Relaxed crystal structures

CsScF3 (R-3m), relaxed in r2SCAN+rVV10:
{"group": "R-3m", "cell": {"a": 6.334, "c": 7.191}, "sites": [["Cs", "3a", 0, 0, 0], ["Sc", "3b", 0, 0, 0.5], ["F", "9e", 0.5, 0, 0]]}

CsCaF3 (Pm-3m), no spin, relaxed in r2SCAN+rVV10:
{"group": "Pm-3m", "cell": {"a": 4.49}, "sites": [["Ca", "1a", 0, 0, 0], ["Cs", "1b", 0.5, 0.5, 0.5], ["F", "3d", 0.5, 0, 0]]}

ScTaF8 (Pm-3m), relaxed in r2SCAN+rVV10:
{"group": "Pm-3m", "cell": {"a": 4.796}, "sites": [["Sc", "1a", 0, 0, 0], ["Ta", "1b", 0.5, 0.5, 0.5], ["F", "8g", 0.2574, 0.2574, 0.2574]]}

Sc6F11 (R-3m), relaxed in r2SCAN+rVV10:
{"group": "R-3m", "cell": {"a": 9.82, "c": 18.211}, "sites": [["Sc", "18h", 0.0959, 0.9041, 0.9244], ["F", "6c", 0, 0, 0.1561], ["F", "9d", 0.5, 0, 0.5], ["F", "18h", 0.1379, 0.8621, 0.0367]]}

Sc6Pt8F3 (Pm-3m), relaxed in r2SCAN+rVV10:
{"group": "Pm-3m", "cell": {"a": 9.007}, "sites": [["Sc", "6e", 0.2786, 0, 0], ["Pt", "8g", 0.1936, 0.1936, 0.1936], ["F", "3d", 0.5, 0, 0]]}
